Relaxed surfaces of Zn2CuPd (Fm-3m)

Miller indices refer to the conventional cell with roughly a = 6.0 Å. A slab's termination, or an adsorbate's site, needn't be the most stable one. Unless it was free, the lattice is the bulk crystal's, which may come from another functional.

A (110) slab (4 Cu, 4 Pd and 8 Zn atoms), relaxed in RPBE:
16
Lattice="4.326 0 0 0 6.1179 0 0 0 20.769" pbc="T T F"
Zn 2.163 1.537 6.998
Zn 2.163 4.581 6.998
Cu 0 0 7.293
Pd 0 3.059 7.286
Pd 2.163 0 9.199
Cu 2.163 3.059 9.23
Zn 0 1.543 9.407
Zn 0 4.575 9.407
Zn 2.163 1.516 11.362
Zn 2.163 4.602 11.362
Cu 0 0 11.539
Pd 0 3.059 11.57
Pd 2.163 0 13.483
Cu 2.163 3.059 13.476
Zn 0 1.522 13.771
Zn 0 4.596 13.771

A (110) slab with O added as an adsorbate (8 Cu, 1 O, 8 Pd and 16 Zn atoms), relaxed in RPBE with the first 16 atoms held:
33
Lattice="4.326 6.1179 0 -4.326 6.1179 0 0 0 20.769" pbc="T T F"
Zn -2.163 4.581 5.748
Zn 2.163 4.581 5.748
Zn -2.163 7.655 5.748
Zn 2.163 7.655 5.748
Cu 0 0 6.043
Pd 0 3.059 6.036
Cu 0 6.118 6.043
Pd 0 9.177 6.036
Pd -2.163 6.118 7.949
Pd 2.163 6.118 7.949
Cu -2.163 3.059 7.98
Cu 2.163 3.059 7.98
Zn 0 1.543 8.157
Zn 0 4.575 8.157
Zn 0 7.661 8.157
Zn 0 10.693 8.157
Zn -2.194 4.58 10.075
Zn 2.149 4.591 10.123
Zn -2.177 7.644 10.123
Zn 2.132 7.655 10.076
Cu 0.013 0.084 10.326
Pd -0.032 3.059 10.311
Cu 0.013 6.034 10.326
Pd -0.066 9.177 10.35
Pd -2.059 6.036 12.188
Pd 2.266 6.199 12.188
Cu 2.14 9.178 12.176
Cu -1.94 9.176 12.313
Zn 0.091 7.58 12.486
Zn 0.091 10.774 12.486
Zn 0.062 1.475 12.665
Zn 0.063 4.641 12.665
O 0.838 3.058 13.485

A (110) slab with O added as an adsorbate (8 Cu, 1 O, 8 Pd and 16 Zn atoms), relaxed in RPBE with the first 16 atoms held:
33
Lattice="4.326 6.1179 0 -4.326 6.1179 0 0 0 20.769" pbc="T T F"
Zn -2.163 4.581 5.748
Zn 2.163 4.581 5.748
Zn -2.163 7.655 5.748
Zn 2.163 7.655 5.748
Cu 0 0 6.043
Pd 0 3.059 6.036
Cu 0 6.118 6.043
Pd 0 9.177 6.036
Pd -2.163 6.118 7.949
Pd 2.163 6.118 7.949
Cu -2.163 3.059 7.98
Cu 2.163 3.059 7.98
Zn 0 1.543 8.157
Zn 0 4.575 8.157
Zn 0 7.661 8.157
Zn 0 10.693 8.157
Zn -2.168 4.568 10.109
Zn 2.168 4.568 10.109
Zn -2.158 7.668 10.109
Zn 2.158 7.668 10.109
Cu 0 0.028 10.293
Pd 0 3.059 10.268
Cu 0 6.09 10.293
Pd 0 9.177 10.388
Pd -2.163 6.118 12.176
Pd 2.163 6.118 12.176
Cu -2.138 3.059 12.301
Cu 2.138 3.059 12.301
Zn 0 7.63 12.518
Zn 0 10.724 12.518
Zn 0 1.348 12.573
Zn 0 4.77 12.573
O 0 3.059 13.406

A (110) slab with CO added as an adsorbate (1 C, 8 Cu, 1 O, 8 Pd and 16 Zn atoms), relaxed in RPBE with the first 16 atoms held:
34
Lattice="4.326 6.1179 0 -4.326 6.1179 0 0 0 20.769" pbc="T T F"
Zn -2.163 4.581 5.748
Zn 2.163 4.581 5.748
Zn -2.163 7.655 5.748
Zn 2.163 7.655 5.748
Cu 0 0 6.043
Pd 0 3.059 6.036
Cu 0 6.118 6.043
Pd 0 9.177 6.036
Pd -2.163 6.118 7.949
Pd 2.163 6.118 7.949
Cu -2.163 3.059 7.98
Cu 2.163 3.059 7.98
Zn 0 1.543 8.157
Zn 0 4.575 8.157
Zn 0 7.661 8.157
Zn 0 10.693 8.157
Zn -2.299 4.61 10.108
Zn -2.299 7.626 10.109
Zn 2.016 4.676 10.207
Zn 2.016 7.561 10.206
Pd -0.155 3.053 10.273
Cu -0.137 6.118 10.298
Cu 4.171 6.118 10.266
Pd -0.155 9.183 10.273
Cu 1.926 3.015 12.198
Pd -2.403 6.117 12.238
Cu 1.927 9.223 12.196
Zn -0.229 1.535 12.443
Zn -0.231 10.701 12.444
Zn -0.271 4.558 12.454
Zn -0.273 7.678 12.453
Pd 1.887 6.119 12.581
C 1.882 6.13 14.519
O 1.884 6.138 15.674

A (110) slab with CO added as an adsorbate (1 C, 8 Cu, 1 O, 8 Pd and 16 Zn atoms), relaxed in RPBE with the first 16 atoms held:
34
Lattice="4.326 6.1179 0 -4.326 6.1179 0 0 0 20.769" pbc="T T F"
Zn -2.163 4.581 5.748
Zn 2.163 4.581 5.748
Zn -2.163 7.655 5.748
Zn 2.163 7.655 5.748
Cu 0 0 6.043
Pd 0 3.059 6.036
Cu 0 6.118 6.043
Pd 0 9.177 6.036
Pd -2.163 6.118 7.949
Pd 2.163 6.118 7.949
Cu -2.163 3.059 7.98
Cu 2.163 3.059 7.98
Zn 0 1.543 8.157
Zn 0 4.575 8.157
Zn 0 7.661 8.157
Zn 0 10.693 8.157
Zn -2.139 4.591 10.099
Zn 2.187 7.69 10.093
Zn 2.188 4.638 10.172
Zn -2.138 7.568 10.177
Pd 0.04 3.068 10.319
Cu -4.291 6.12 10.269
Cu 0.016 6.118 10.27
Pd 0.013 9.185 10.318
Cu -2.127 9.071 12.237
Cu -2.126 3.071 12.349
Pd 2.199 6.359 12.258
Zn 0.272 4.626 12.43
Pd -2.126 5.883 12.416
Zn -0.2 10.745 12.429
Zn 0.127 1.507 12.515
Zn -0.054 7.626 12.515
C -2.123 4.426 13.893
O -2.123 4.373 15.066

A (110) slab (8 Cu, 8 Pd and 16 Zn atoms), relaxed in RPBE with the first 16 atoms held:
32
Lattice="4.326 6.1179 0 -4.326 6.1179 0 0 0 20.769" pbc="T T F"
Zn -2.163 4.581 5.748
Zn 2.163 4.581 5.748
Zn -2.163 7.655 5.748
Zn 2.163 7.655 5.748
Cu 0 0 6.043
Pd 0 3.059 6.036
Cu 0 6.118 6.043
Pd 0 9.177 6.036
Pd -2.163 6.118 7.949
Pd 2.163 6.118 7.949
Cu -2.163 3.059 7.98
Cu 2.163 3.059 7.98
Zn 0 1.543 8.157
Zn 0 4.575 8.157
Zn 0 7.661 8.157
Zn 0 10.693 8.157
Zn -2.189 4.606 10.117
Zn 2.138 4.604 10.114
Zn -2.189 7.63 10.117
Zn 2.138 7.632 10.114
Pd -0.029 3.059 10.32
Cu -0.028 6.118 10.286
Cu 4.299 6.118 10.287
Pd -0.029 9.177 10.32
Cu 2.122 3.062 12.232
Pd -2.209 6.118 12.247
Pd 2.118 6.118 12.243
Cu 2.122 9.174 12.232
Zn -0.045 1.522 12.519
Zn -0.046 4.597 12.519
Zn -0.045 7.639 12.519
Zn -0.045 10.714 12.519
